Relaxed structures from a DFT study of EtOH adsorbed on bare Co(0001)

They can include metastable forms and reference structures, such as a clean host or a free molecule. Learned potentials proposed many of the starting structures, and made any amorphous part.

A slab (C2Co64H6O, net moment 115.3 μB), relaxed in r2SCAN+rVV10 with the first 32 atoms held:
73
Lattice="9.8533 0 0 -4.9267 8.5332 0 0 0 27" pbc="T T F"
Co 0 1.422 5
Co 2.463 1.422 5
Co 4.927 1.422 5
Co 7.39 1.422 5
Co -1.232 3.555 5
Co 1.232 3.555 5
Co 3.695 3.555 5
Co 6.158 3.555 5
Co -2.463 5.689 5
Co 0 5.689 5
Co 2.463 5.689 5
Co 4.927 5.689 5
Co -3.695 7.822 5
Co -1.232 7.822 5
Co 1.232 7.822 5
Co 3.695 7.822 5
Co 1.232 0.711 7.001
Co 3.695 0.711 7.001
Co 6.158 0.711 7.001
Co 8.622 0.711 7.001
Co 0 2.844 7.001
Co 2.463 2.844 7.001
Co 4.927 2.844 7.001
Co 7.39 2.844 7.001
Co -1.232 4.978 7.001
Co 1.232 4.978 7.001
Co 3.695 4.978 7.001
Co 6.158 4.978 7.001
Co -2.463 7.111 7.001
Co 0 7.111 7.001
Co 2.463 7.111 7.001
Co 4.927 7.111 7.001
Co 3.65 7.843 9.05
Co -0.023 1.436 9.085
Co 2.407 1.437 9.088
Co 4.886 1.447 9.054
Co 7.349 1.447 9.054
Co -1.273 3.577 9.053
Co 1.191 3.583 9.054
Co 3.658 3.578 9.052
Co 6.119 3.578 9.068
Co -2.506 5.713 9.055
Co -0.04 5.712 9.061
Co 2.423 5.713 9.063
Co 4.889 5.709 9.052
Co -1.268 7.843 9.056
Co 1.191 7.845 9.064
Co -3.735 7.865 9.089
Co 3.678 0.732 10.971
Co 6.126 0.73 10.988
Co 8.572 0.727 10.969
Co -0.041 2.875 10.974
Co 2.441 2.881 10.969
Co 4.893 2.864 10.992
Co 7.356 2.863 10.989
Co -1.266 4.997 10.984
Co 1.2 5 10.988
Co 3.661 4.997 10.99
Co 6.123 4.997 10.993
Co -2.492 7.117 10.977
Co -0.031 7.129 10.989
Co 2.43 7.13 10.994
Co 4.879 7.11 10.964
Co 1.197 0.733 11.142
O 1.231 0.601 13.26
H -0.037 3.02 13.543
H 0.446 0.124 13.56
H 2.329 2.241 13.697
C 1.529 1.677 14.182
C 0.328 2.546 14.461
H -0.491 1.968 14.896
H 1.928 1.231 15.098
H 0.596 3.339 15.163

A slab (C2Co64H6O, net moment 115.3 μB), relaxed in r2SCAN+rVV10 with the first 32 atoms held:
73
Lattice="9.8533 0 0 -4.9267 8.5332 0 0 0 27" pbc="T T F"
Co 0 1.422 5
Co 2.463 1.422 5
Co 4.927 1.422 5
Co 7.39 1.422 5
Co -1.232 3.555 5
Co 1.232 3.555 5
Co 3.695 3.555 5
Co 6.158 3.555 5
Co -2.463 5.689 5
Co 0 5.689 5
Co 2.463 5.689 5
Co 4.927 5.689 5
Co -3.695 7.822 5
Co -1.232 7.822 5
Co 1.232 7.822 5
Co 3.695 7.822 5
Co 1.232 0.711 7.001
Co 3.695 0.711 7.001
Co 6.158 0.711 7.001
Co 8.622 0.711 7.001
Co 0 2.844 7.001
Co 2.463 2.844 7.001
Co 4.927 2.844 7.001
Co 7.39 2.844 7.001
Co -1.232 4.978 7.001
Co 1.232 4.978 7.001
Co 3.695 4.978 7.001
Co 6.158 4.978 7.001
Co -2.463 7.111 7.001
Co 0 7.111 7.001
Co 2.463 7.111 7.001
Co 4.927 7.111 7.001
Co 4.89 5.708 9.049
Co -0.023 1.436 9.089
Co 2.407 1.437 9.092
Co 4.887 1.447 9.052
Co 7.351 1.446 9.056
Co -1.272 3.577 9.055
Co 1.193 3.583 9.055
Co 3.657 3.576 9.053
Co 6.12 3.578 9.068
Co -2.506 5.711 9.053
Co -0.04 5.713 9.062
Co 2.424 5.713 9.061
Co -1.267 7.843 9.052
Co 1.192 7.845 9.063
Co 3.65 7.844 9.05
Co -3.735 7.866 9.085
Co 3.68 0.725 10.97
Co 6.125 0.729 10.987
Co 8.576 0.725 10.976
Co -0.041 2.876 10.974
Co 2.438 2.88 10.977
Co 4.895 2.864 10.987
Co 7.357 2.863 10.99
Co -1.266 4.998 10.988
Co 1.197 5.002 10.986
Co 3.664 4.999 10.985
Co 6.124 5 10.996
Co -2.492 7.113 10.967
Co -0.034 7.13 10.99
Co 2.43 7.128 10.991
Co 4.882 7.109 10.96
Co 1.203 0.73 11.149
O 1.144 0.607 13.296
H 2.403 2.963 13.431
H -3.98 8.198 13.389
H 3.201 0.595 13.646
C 2.28 0.932 14.141
C 2.293 2.417 14.376
H 1.37 2.747 14.853
H 3.142 2.686 15.007
H 2.167 0.384 15.08

A slab (C2Co64H6O, net moment 115.3 μB), relaxed in r2SCAN+rVV10 with the first 32 atoms held:
73
Lattice="9.8533 0 0 -4.9267 8.5332 0 0 0 27" pbc="T T F"
Co 0 1.422 5
Co 2.463 1.422 5
Co 4.927 1.422 5
Co 7.39 1.422 5
Co -1.232 3.555 5
Co 1.232 3.555 5
Co 3.695 3.555 5
Co 6.158 3.555 5
Co -2.463 5.689 5
Co 0 5.689 5
Co 2.463 5.689 5
Co 4.927 5.689 5
Co -3.695 7.822 5
Co -1.232 7.822 5
Co 1.232 7.822 5
Co 3.695 7.822 5
Co 1.232 0.711 7.001
Co 3.695 0.711 7.001
Co 6.158 0.711 7.001
Co 8.622 0.711 7.001
Co 0 2.844 7.001
Co 2.463 2.844 7.001
Co 4.927 2.844 7.001
Co 7.39 2.844 7.001
Co -1.232 4.978 7.001
Co 1.232 4.978 7.001
Co 3.695 4.978 7.001
Co 6.158 4.978 7.001
Co -2.463 7.111 7.001
Co 0 7.111 7.001
Co 2.463 7.111 7.001
Co 4.927 7.111 7.001
Co 7.347 1.449 9.05
Co 3.649 7.842 9.047
Co -0.022 1.436 9.086
Co 2.407 1.438 9.091
Co 4.885 1.448 9.054
Co -1.273 3.577 9.056
Co 1.191 3.585 9.056
Co 3.654 3.579 9.053
Co 6.118 3.58 9.068
Co -2.507 5.711 9.053
Co -0.042 5.713 9.062
Co 2.422 5.713 9.064
Co 4.887 5.711 9.053
Co -1.27 7.846 9.056
Co 1.191 7.845 9.063
Co -3.736 7.865 9.087
Co 3.676 0.73 10.977
Co 6.125 0.731 10.985
Co 8.564 0.729 10.959
Co -0.045 2.874 10.976
Co 2.434 2.879 10.976
Co 4.893 2.867 10.986
Co 7.355 2.863 10.992
Co -1.267 4.997 10.987
Co 1.197 5.001 10.99
Co 3.661 4.999 10.988
Co 6.122 5 10.992
Co -2.492 7.113 10.969
Co -0.032 7.129 10.988
Co 2.43 7.132 10.994
Co 4.88 7.117 10.968
Co 1.198 0.729 11.148
O 1.038 0.704 13.292
H 0.145 0.341 13.376
H 3.699 0.955 13.431
H -2.764 7.522 13.669
C -2.992 8.482 14.15
C 3.178 0.761 14.377
H 2.941 1.722 14.835
H 3.867 0.215 15.022
H -3.515 8.288 15.09

A slab (C2Co64H6O, net moment 103.7 μB), relaxed in rev-vdW-DF2 with the first 32 atoms held:
73
Lattice="9.8918 0 0 -4.9459 8.5665 0 0 0 27.1053" pbc="T T F"
Co 0 1.428 5.019
Co 2.473 1.428 5.019
Co 4.946 1.428 5.019
Co 7.419 1.428 5.019
Co -1.237 3.569 5.019
Co 1.237 3.569 5.019
Co 3.709 3.569 5.019
Co 6.182 3.569 5.019
Co -2.473 5.711 5.019
Co 0 5.711 5.019
Co 2.473 5.711 5.019
Co 4.946 5.711 5.019
Co -3.709 7.853 5.019
Co -1.237 7.853 5.019
Co 1.237 7.853 5.019
Co 3.709 7.853 5.019
Co 1.237 0.714 7.028
Co 3.709 0.714 7.028
Co 6.182 0.714 7.028
Co 8.656 0.714 7.028
Co 0 2.855 7.028
Co 2.473 2.855 7.028
Co 4.946 2.855 7.028
Co 7.419 2.855 7.028
Co -1.237 4.997 7.028
Co 1.237 4.997 7.028
Co 3.709 4.997 7.028
Co 6.182 4.997 7.028
Co -2.473 7.139 7.028
Co 0 7.139 7.028
Co 2.473 7.139 7.028
Co 4.946 7.139 7.028
Co 0.024 1.413 9.087
Co 2.47 1.413 9.085
Co 4.957 1.424 9.065
Co 7.43 1.424 9.065
Co -1.228 3.561 9.065
Co 1.246 3.565 9.063
Co 3.722 3.563 9.063
Co 6.194 3.563 9.07
Co -2.465 5.705 9.067
Co 0.01 5.705 9.068
Co 2.484 5.705 9.069
Co 4.958 5.703 9.063
Co -1.224 7.845 9.063
Co 1.247 7.846 9.069
Co 3.718 7.847 9.061
Co -3.698 7.863 9.086
Co 3.737 0.71 10.998
Co 6.191 0.71 11.015
Co 8.644 0.706 10.998
Co -0.001 2.867 10.999
Co 2.491 2.869 10.994
Co 4.955 2.853 11.015
Co 7.425 2.85 11.014
Co -1.229 4.993 11.012
Co 1.245 4.996 11.014
Co 3.717 4.992 11.016
Co 6.188 4.991 11.015
Co -2.458 7.119 11.003
Co 0.011 7.132 11.015
Co 2.48 7.133 11.018
Co 4.939 7.115 10.99
Co 1.241 0.716 11.126
O 1.289 0.564 13.257
H 0.507 0.053 13.544
H -0.071 2.937 13.609
H 2.339 2.241 13.726
C 1.556 1.635 14.208
C 0.326 2.457 14.519
H -0.473 1.838 14.958
H 1.982 1.176 15.116
H 0.577 3.25 15.239

A slab (C2Co64H6O, net moment 105.8 μB), relaxed in vdW-DF2 with the first 32 atoms held:
73
Lattice="10.2031 0 0 -5.1016 8.8362 0 0 0 27.9585" pbc="T T F"
Co 0 1.472 5.178
Co 2.55 1.472 5.178
Co 5.102 1.472 5.178
Co 7.652 1.472 5.178
Co -1.276 3.681 5.178
Co 1.276 3.681 5.178
Co 3.826 3.681 5.178
Co 6.377 3.681 5.178
Co -2.55 5.891 5.178
Co 0 5.891 5.178
Co 2.55 5.891 5.178
Co 5.102 5.891 5.178
Co -3.826 8.1 5.178
Co -1.276 8.1 5.178
Co 1.276 8.1 5.178
Co 3.826 8.1 5.178
Co 1.276 0.736 7.249
Co 3.826 0.736 7.249
Co 6.377 0.736 7.249
Co 8.928 0.736 7.249
Co 0 2.945 7.249
Co 2.55 2.945 7.249
Co 5.102 2.945 7.249
Co 7.652 2.945 7.249
Co -1.276 5.155 7.249
Co 1.276 5.155 7.249
Co 3.826 5.155 7.249
Co 6.377 5.155 7.249
Co -2.55 7.363 7.249
Co 0 7.363 7.249
Co 2.55 7.363 7.249
Co 5.102 7.363 7.249
Co 0.029 1.456 9.38
Co 2.548 1.455 9.379
Co 5.115 1.468 9.353
Co 7.666 1.468 9.353
Co -1.265 3.673 9.352
Co 1.289 3.677 9.35
Co 3.842 3.673 9.351
Co 6.391 3.674 9.361
Co -2.54 5.883 9.354
Co 0.013 5.884 9.357
Co 2.564 5.884 9.358
Co 5.117 5.881 9.351
Co -3.812 8.112 9.381
Co -1.26 8.091 9.352
Co 1.289 8.092 9.358
Co 3.837 8.092 9.35
Co 3.859 0.731 11.342
Co 8.917 0.727 11.344
Co 0.001 2.958 11.342
Co 2.573 2.96 11.338
Co -2.532 7.34 11.347
Co 5.097 7.337 11.337
Co 6.389 0.731 11.361
Co 5.113 2.941 11.36
Co 7.663 2.939 11.36
Co -1.265 5.148 11.358
Co 3.837 5.148 11.361
Co 6.386 5.147 11.361
Co 1.287 5.151 11.359
Co 0.014 7.356 11.361
Co 2.56 7.356 11.363
Co 1.283 0.738 11.484
O 1.327 0.579 13.751
H 0.574 0.049 14.064
H 0.048 2.997 14.234
H 2.434 2.209 14.286
C 1.646 1.62 14.755
C 0.437 2.478 15.113
H -0.367 1.871 15.54
H 2.059 1.116 15.632
H 0.725 3.228 15.854
